Relaxed surfaces of Mo2TiAu (P4/nmm)

Miller indices refer to the conventional cell with roughly a = 3.2 Å, c = 12.6 Å. A slab's termination, or an adsorbate's site, needn't be the most stable one. Unless it was free, the lattice is the bulk crystal's, which may come from another functional.

A (001) slab (2 Au, 4 Mo and 2 Ti atoms), relaxed in r2SCAN:
8
Lattice="3.1958 0 0 0 3.1958 0 0 0 25.4695" pbc="T T F"
Au 2.397 2.397 7.28
Ti 0.799 0.799 8.844
Mo 2.397 2.397 10.43
Mo 0.799 0.799 11.919
Mo 2.397 2.397 13.55
Mo 0.799 0.799 15.039
Ti 2.397 2.397 16.626
Au 0.799 0.799 18.189
